Relaxed crystal structures

Ba2GeTe (Cmcm), relaxed in r2SCAN+rVV10:
{"group": "Cmcm", "cell": {"a": 5.086, "b": 26.238, "c": 4.615}, "sites": [["Ba", "4c", 0, 0.0578, 0.25], ["Ba", "4c", 0, 0.3215, 0.25], ["Ge", "4c", 0, 0.4699, 0.25], ["Te", "4c", 0, 0.1885, 0.25]]}

Ge2TeCl3 (P3m1), relaxed in r2SCAN+rVV10:
{"group": "P3m1", "cell": {"a": 3.862, "c": 12.22}, "sites": [["Ge", "1a", 0, 0, 0], ["Ge", "1a", 0, 0, 0.5124], ["Te", "1b", "1/3", "2/3", 0.1259], ["Cl", "1c", "2/3", "1/3", 0.3881], ["Cl", "1b", "1/3", "2/3", 0.6307], ["Cl", "1c", "2/3", "1/3", 0.865]]}

Ge5Te6Cl8 (P-3), relaxed in r2SCAN+rVV10:
{"group": "P-3", "cell": {"a": 6.612, "c": 15.968}, "sites": [["Ge", "1a", 0, 0, 0], ["Ge", "2d", "1/3", "2/3", 0.0026], ["Ge", "2d", "1/3", "2/3", 0.3682], ["Te", "6g", 0.3364, 0.0068, 0.1067], ["Cl", "6g", 0.3178, 0.3567, 0.324], ["Cl", "2d", "1/3", "2/3", 0.5006]]}

Ge3Te2Cl6 (P-3), relaxed in r2SCAN+rVV10:
{"group": "P-3", "cell": {"a": 6.571, "c": 27.892}, "sites": [["Ge", "1a", 0, 0, 0], ["Ge", "2d", "1/3", "2/3", 0.0013], ["Ge", "2d", "1/3", "2/3", 0.2103], ["Ge", "2d", "1/3", "2/3", 0.2972], ["Ge", "2c", 0, 0, 0.4566], ["Te", "6g", 0.3365, 0.0075, 0.0611], ["Cl", "6g", 0.3317, 0.3593, 0.1852], ["Cl", "6g", 0.3492, 0.9807, 0.3222], ["Cl", "6g", -0.0167, 0.6857, 0.4315]]}

Ge3Te2Cl6 (P-3), relaxed in PBEsol:
{"group": "P-3", "cell": {"a": 6.577, "c": 29.347}, "sites": [["Ge", "1a", 0, 0, 0], ["Ge", "2d", "1/3", "2/3", 0.0078], ["Ge", "2d", "1/3", "2/3", 0.2065], ["Ge", "2d", "1/3", "2/3", 0.2898], ["Ge", "2c", 0, 0, 0.4584], ["Te", "6g", 0.3511, 0.0363, 0.0584], ["Cl", "6g", 0.329, 0.3592, 0.1817], ["Cl", "6g", 0.3457, 0.978, 0.3145], ["Cl", "6g", -0.0142, 0.6878, 0.4337]]}

GeTeS2 (Pbcm), relaxed in r2SCAN+rVV10:
{"group": "Pbcm", "cell": {"a": 14.048, "b": 5.571, "c": 5.961}, "sites": [["Ge", "4c", 0.3337, 0.25, 0], ["Te", "4c", -0.0341, 0.25, 0], ["S", "4d", 0.2488, 0.4589, 0.25], ["S", "4d", 0.4156, 0.0321, 0.25]]}

GeTeCl2 (P21/m), relaxed in r2SCAN+rVV10:
{"group": "P2_1/m", "cell": {"a": 7.892, "b": 4.154, "c": 16.846, "beta": 88.61}, "sites": [["Te", "2e", 0.8665, 0.75, 0.0254], ["Te", "2e", 0.3675, 0.75, 0.0284], ["Ge", "2e", 0.853, 0.25, 0.2826], ["Ge", "2e", 0.8618, 0.75, 0.3588], ["Cl", "2e", 0.0749, 0.25, 0.2062], ["Cl", "2e", 0.6292, 0.25, 0.2127], ["Cl", "2e", 0.0983, 0.75, 0.4188], ["Cl", "2e", 0.6533, 0.75, 0.4431]]}

Ge3Te2S6 (Cccm), relaxed in r2SCAN+rVV10:
{"group": "Cccm", "cell": {"a": 36.423, "b": 5.831, "c": 5.897}, "sites": [["Ge", "4a", 0, 0, 0.25], ["Ge", "8g", 0.377, 0, 0.25], ["Te", "8g", 0.2411, 0, 0.25], ["S", "8l", 0.031, 0.2122, 0], ["S", "8l", 0.0919, 0.7124, 0], ["S", "8l", 0.1553, 0.2961, 0]]}

Ge3Te2Se6 (Cccm), relaxed in r2SCAN+rVV10:
{"group": "Cccm", "cell": {"a": 40.918, "b": 5.387, "c": 6.163}, "sites": [["Ge", "4a", 0, 0, 0.25], ["Ge", "8g", 0.3707, 0, 0.25], ["Te", "8g", 0.2362, 0, 0.25], ["Se", "8l", 0.032, 0.2309, 0], ["Se", "8l", 0.0974, 0.7326, 0], ["Se", "8l", 0.1623, 0.2777, 0]]}

Ge3Te2Cl6 (P-1), relaxed in r2SCAN+rVV10:
{"group": "P-1", "cell": {"a": 6.228, "b": 11.363, "c": 29.515, "alpha": 86.53, "beta": 89.3, "gamma": 89.72}, "sites": [["Ge", "2i", 0.2047, 0.3839, 0.2791], ["Ge", "2i", 0.2371, 0.1066, 0.8081], ["Ge", "2i", 0.2488, 0.7513, 0.9586], ["Ge", "2i", 0.2555, 0.7587, 0.4447], ["Ge", "2i", 0.2467, 0.3905, 0.197], ["Ge", "2i", 0.2554, 0.7421, 0.0408], ["Ge", "2i", 0.275, 0.0591, 0.5165], ["Ge", "2i", 0.2753, 0.4357, 0.5168], ["Ge", "2i", 0.2849, 0.101, 0.7268], ["Te", "2i", 0.0116, 0.0925, 0.4366], ["Te", "2i", 0.0154, 0.4274, 0.4364], ["Te", "2i", 0.1541, 0.2394, 0.5685], ["Te", "2i", 0.3656, 0.7446, 0.5296], ["Te", "2i", 0.3767, 0.5736, 0.4039], ["Te", "2i", 0.3767, 0.9563, 0.4039], ["Cl", "2i", 0.0102, 0.9025, 0.3088], ["Cl", "2i", 0.03, 0.5378, 0.2954], ["Cl", "2i", 0.0341, 0.2309, 0.304], ["Cl", "2i", 0.0656, 0.6017, 0.8315], ["Cl", "2i", 0.0632, 0.9542, 0.8327], ["Cl", "2i", 0.0754, 0.2627, 0.8263], ["Cl", "2i", 0.0751, 0.241, 0.0636], ["Cl", "2i", 0.0921, 0.5884, 0.0675], ["Cl", "2i", 0.1022, 0.8963, 0.0636], ["Cl", "2i", 0.4025, 0.5989, 0.9344], ["Cl", "2i", 0.4129, 0.9063, 0.9335], ["Cl", "2i", 0.4203, 0.2648, 0.9372], ["Cl", "2i", 0.4118, 0.2393, 0.1751], ["Cl", "2i", 0.4197, 0.5458, 0.1756], ["Cl", "2i", 0.4495, 0.8978, 0.1636], ["Cl", "2i", 0.4588, 0.9423, 0.7162], ["Cl", "2i", 0.465, 0.2509, 0.7018], ["Cl", "2i", 0.4882, 0.6193, 0.6896]]}

Ge3Te2Cl6 (P21/c), relaxed in r2SCAN+rVV10:
{"group": "P2_1/a", "cell": {"a": 6.588, "b": 10.53, "c": 20.808, "beta": 83.57}, "sites": [["Ge", "4e", 0.2924, 0.2499, 0.0026], ["Te", "4e", 0.0168, 0.3749, 0.0757], ["Te", "4e", 1.0687, 0.1291, 0.9281], ["Ge", "4e", 0.0232, 0.0022, 0.2706], ["Ge", "4e", 0.0117, -0.0015, 0.3873], ["Cl", "4e", 0.7189, -0.0103, 0.2451], ["Cl", "4e", 0.1569, 0.1757, 0.2352], ["Cl", "4e", 0.2032, 0.8495, 0.228], ["Cl", "4e", 0.3145, 0.0025, 0.414], ["Cl", "4e", 0.8478, 0.1611, 0.4255], ["Cl", "4e", 0.8578, 0.8324, 0.425]]}
